Relaxed structures from a DFT study of the aqueous cleavage of the Si-N bond of Si(OH)3-NHBH2 (a cluster model of SiBN) by OH⁻; 3 further explicit waters

They can include metastable forms and fragments. Learned potentials proposed many of the starting structures.

The reactants' complex (1 B, 13 H, 1 N, 7 O and 1 Si atoms, charge -1, singlet), relaxed in B3LYP-D4 in a continuum of water:
23
pbc="F F F"
B -1.571 -0.841 -1.143
N -0.27 -1.272 -0.872
Si 1.003 -0.528 0.095
O 2.346 -0.414 -0.866
O 0.495 0.849 0.705
O 1.492 -1.649 1.21
O 0.113 2.729 -1.062
O -1.334 0.624 2.545
O 1.95 1.59 -2.73
O -0.425 -1.868 3.187
H -1.981 0.2 -0.685
H -2.297 -1.515 -1.843
H -0.006 -2.162 -1.298
H 2.275 0.261 -1.583
H -0.796 2.64 -1.384
H 0.843 -1.811 1.937
H 0.215 2.01 -0.351
H -0.651 0.75 1.804
H -2.193 0.612 2.099
H 1.241 2.062 -2.219
H 1.508 1.257 -3.526
H -0.858 -0.992 3.009
H -1.098 -2.531 2.97

The products' complex (1 B, 13 H, 1 N, 7 O and 1 Si atoms, charge -1, singlet), relaxed in B3LYP-D4 in a continuum of water:
23
pbc="F F F"
B 0.032 2.73 0.269
N -0.324 1.966 -0.83
Si -0.764 -1.345 0.974
O -0.418 -0.983 -0.533
O -1.792 -0.257 1.704
O 0.589 -1.527 1.909
O -1.66 -2.725 1.187
O -2.295 -0.731 -2.371
O 2.664 0.115 1.121
O 2.011 -0.664 -1.405
H 0.087 3.937 0.184
H 0.287 2.175 1.317
H -0.549 2.372 -1.735
H -0.383 0.941 -0.805
H -1.488 0.662 1.727
H 1.354 -0.945 1.679
H -1.315 -3.531 0.776
H -1.597 -0.824 -1.655
H -2.742 0.104 -2.17
H 2.538 -0.113 0.164
H 2.32 1.018 1.205
H 2.381 -1.533 -1.617
H 1.063 -0.842 -1.093

An intermediate (1 B, 13 H, 1 N, 7 O and 1 Si atoms, charge -1, singlet), relaxed in B3LYP-D4 in a continuum of water:
23
pbc="F F F"
B -0.477 -1.333 -2.768
N -0.219 -1.663 -1.449
Si -0.646 -0.883 0.191
O -1.847 -2.038 0.51
O -1.127 0.574 -0.542
O 0.968 -1.16 0.665
O 0.646 1.815 2.691
O 0.668 2.634 0.021
O -0.927 -0.163 1.793
O 2.649 0.7 -0.621
H -1.086 -0.315 -3.052
H -0.104 -2.039 -3.684
H 0.307 -2.53 -1.331
H -2.011 -2.617 -0.248
H -1.147 0.517 -1.512
H 1.128 -0.933 1.593
H 0.131 2.345 3.317
H -0.021 1.976 -0.23
H 0.727 2.515 0.996
H 0.034 1.08 2.402
H -1.849 0.089 1.936
H 2.061 1.471 -0.462
H 2.143 -0.039 -0.218
